Relaxed surfaces of MnPtGa (P63/mmc)

Miller indices refer to the conventional cell with roughly a = 4.3 Å, c = 5.6 Å. A slab's termination, or an adsorbate's site, needn't be the most stable one. Unless it was free, the lattice is the bulk crystal's, which may come from another functional.

A (0001) slab (8 Ga, 8 Mn and 8 Pt atoms, net moment 32.8 μB), relaxed in r2SCAN:
24
Lattice="4.3258 0 0 0 7.4924 0 0 0 25.4349" pbc="T T F"
Mn 0 7.48 7.422
Ga 0 2.526 8.512
Pt 2.163 1.18 8.576
Ga 2.163 6.176 8.589
Pt 0 5.021 8.699
Mn 2.163 3.691 9.772
Mn 0 0.005 10.057
Ga 2.163 1.252 11.334
Pt 0 2.491 11.318
Ga 0 4.985 11.324
Pt 2.163 6.247 11.375
Mn 2.163 3.734 12.641
Mn 0 0.013 12.794
Pt 2.163 1.256 14.117
Ga 0 2.495 14.101
Pt 0 4.991 14.06
Ga 2.163 6.253 14.11
Mn 2.163 3.742 15.378
Mn 0 0.056 15.663
Pt 2.163 6.218 16.736
Ga 0 5.063 16.846
Ga 2.163 1.22 16.923
Pt 0 2.566 16.858
Mn 2.163 3.758 18.013

A (0001) slab (4 Ga, 4 Mn and 4 Pt atoms, net moment 16.7 μB), relaxed in r2SCAN with the first 6 atoms held:
12
Lattice="4.3258 0 0 -2.1629 3.7462 0 0 0 24.0405" pbc="T T F"
Mn 0 0 9.929
Ga 2.163 1.249 11.323
Pt 0 2.497 11.323
Mn 0 0 12.717
Pt 2.163 1.249 14.112
Ga 0 2.497 14.112
Mn 0 0 7.275
Pt 2.163 1.249 8.399
Ga 0 2.497 8.588
Mn 0 0 15.606
Pt 0 2.497 16.707
Ga 2.163 1.249 16.924

A (10-12) slab (10 Ga, 10 Mn and 10 Pt atoms, net moment 42.3 μB), relaxed in r2SCAN:
30
Lattice="4.3258 0 0 0 9.3405 0 0 0 23.9735" pbc="T T F"
Ga 0 4.545 7.2
Pt 2.163 9.235 7.419
Mn 0 1.644 7.494
Mn 2.163 6.251 7.524
Ga 0 8.176 7.736
Pt 2.163 3.465 7.823
Pt 0 6.205 9.316
Ga 2.163 1.545 9.399
Mn 0 3.327 9.752
Mn 2.163 7.998 9.765
Ga 2.163 5.156 10.095
Pt 0 0.525 10.204
Pt 2.163 3.186 11.619
Ga 0 7.803 11.599
Mn 2.163 0.325 11.987
Mn 0 4.996 11.987
Ga 0 2.188 12.375
Pt 2.163 6.806 12.354
Pt 0 0.126 13.77
Ga 2.163 4.835 13.879
Mn 2.163 1.994 14.208
Mn 0 6.664 14.222
Ga 2.163 8.447 14.575
Pt 0 3.786 14.658
Ga 0 1.815 16.237
Pt 2.163 6.527 16.151
Mn 2.163 3.741 16.45
Mn 0 8.347 16.479
Pt 2.163 0.756 16.555
Ga 0 5.447 16.774

A (10-13) slab (28 Ga, 28 Mn and 28 Pt atoms, net moment 117.1 μB), relaxed in r2SCAN:
84
Lattice="8.6515 0 0 2.1629 12.5465 0 0 0 25.9375" pbc="T T F"
Mn 8.648 0.14 7.364
Pt 8.648 2.821 7.603
Pt 4.325 3.121 7.677
Ga 2.256 1.797 7.823
Ga 6.391 1.793 7.828
Mn 2.1 4.617 7.962
Mn 6.548 4.613 7.969
Ga 2.17 7.49 8.177
Ga 6.475 7.469 8.179
Pt 4.321 6.289 8.595
Pt 8.65 6.344 8.647
Mn 4.31 9.12 8.76
Mn 8.667 9.145 8.77
Pt 4.275 12.081 8.949
Pt 8.705 12.082 8.963
Ga 6.489 11.008 9.36
Ga 2.165 10.93 9.543
Mn 4.327 1.191 9.563
Mn 8.647 1.283 9.788
Ga 8.654 4.151 9.838
Ga 4.32 4.178 9.926
Pt 2.153 3.007 10.475
Pt 6.495 3.015 10.469
Mn 2.153 5.827 10.491
Mn 6.498 5.818 10.497
Pt 6.489 8.744 10.5
Pt 2.166 8.672 10.591
Ga 4.349 7.544 11.102
Ga 8.63 7.557 11.12
Mn 4.344 10.419 11.232
Mn 8.64 10.434 11.26
Ga 2.171 0.718 11.432
Ga 6.482 0.74 11.464
Pt 2.161 12.167 12.012
Pt 6.493 12.151 11.96
Mn 4.331 2.475 12.151
Mn 8.642 2.529 12.21
Pt 4.328 5.372 12.337
Pt 8.646 5.371 12.334
Ga 2.162 4.253 12.887
Ga 6.487 4.255 12.912
Mn 2.163 7.075 12.969
Mn 6.489 7.075 12.969
Ga 6.491 9.894 13.026
Ga 2.164 9.897 13.051
Pt 4.331 8.778 13.603
Pt 8.649 8.778 13.6
Mn 4.335 11.621 13.728
Mn 8.646 11.674 13.786
Pt 2.165 1.982 13.925
Pt 6.484 1.999 13.978
Ga 4.332 0.863 14.473
Ga 8.643 0.885 14.506
Mn 4.338 3.715 14.678
Mn 8.634 3.731 14.705
Ga 4.347 6.593 14.817
Ga 8.628 6.605 14.836
Pt 2.16 5.478 15.347
Pt 6.488 5.406 15.437
Mn 2.173 8.323 15.447
Mn 6.48 8.332 15.44
Pt 2.173 11.143 15.463
Pt 6.483 11.135 15.469
Ga 8.658 9.972 16.011
Mn 2.167 0.32 16.15
Ga 4.323 9.999 16.1
Mn 6.488 0.412 16.374
Ga 2.161 3.22 16.394
Ga 6.488 3.142 16.577
Pt 4.272 2.068 16.975
Pt 8.703 2.069 16.988
Mn 4.31 5.004 17.168
Mn 8.667 5.029 17.177
Pt 4.327 7.806 17.291
Pt 8.657 7.861 17.342
Ga 2.156 6.66 17.76
Ga 6.502 6.681 17.759
Mn 2.225 9.533 17.975
Mn 6.43 9.537 17.969
Ga 6.586 12.356 18.11
Ga 10.721 12.352 18.114
Pt 8.652 11.028 18.26
Pt 4.329 11.328 18.335
Mn 2.166 1.463 18.573

A (11-24) slab (18 Ga, 18 Mn and 18 Pt atoms, net moment 75.8 μB), relaxed in r2SCAN:
54
Lattice="7.4924 0 0 0 10.2935 0 0 0 23.6555" pbc="T T F"
Ga 5.096 0.875 7.21
Mn 3.683 3.32 7.187
Ga 2.396 6.022 7.21
Mn 3.809 8.467 7.187
Pt 2.653 0.767 7.372
Pt 4.839 5.914 7.372
Ga 6.324 4.135 8.222
Ga 1.168 9.282 8.222
Mn 0.087 1.481 8.26
Pt 1.296 4.078 8.316
Mn 7.406 6.627 8.26
Pt 6.197 9.225 8.316
Pt 5.07 2.33 9.444
Pt 2.422 7.476 9.444
Ga 2.519 2.268 9.525
Mn 3.767 4.819 9.538
Ga 4.973 7.414 9.525
Mn 3.725 9.966 9.538
Ga 6.236 0.436 10.601
Mn 0.001 3.027 10.638
Ga 1.257 5.583 10.601
Mn 7.491 8.173 10.638
Pt 1.238 0.462 10.719
Pt 6.255 5.609 10.719
Mn 3.746 1.204 11.828
Pt 2.482 3.778 11.828
Ga 4.988 3.778 11.828
Mn 3.746 6.351 11.828
Ga 2.505 8.924 11.828
Pt 5.011 8.924 11.828
Pt 6.255 1.946 12.937
Pt 1.238 7.093 12.937
Mn 0.001 4.529 13.018
Mn 7.491 9.675 13.018
Ga 1.257 1.973 13.055
Ga 6.236 7.119 13.055
Ga 4.973 0.141 14.13
Mn 3.767 2.736 14.117
Ga 2.519 5.288 14.13
Mn 3.725 7.883 14.117
Pt 2.422 0.079 14.212
Pt 5.07 5.226 14.212
Pt 1.296 3.477 15.339
Pt 6.197 8.624 15.339
Mn 7.406 0.928 15.396
Ga 6.324 3.42 15.434
Mn 0.087 6.075 15.396
Ga 1.168 8.567 15.434
Pt 4.839 1.642 16.283
Pt 2.653 6.788 16.283
Ga 2.396 1.533 16.445
Ga 5.096 6.68 16.445
Mn 3.683 4.235 16.469
Mn 3.809 9.382 16.469
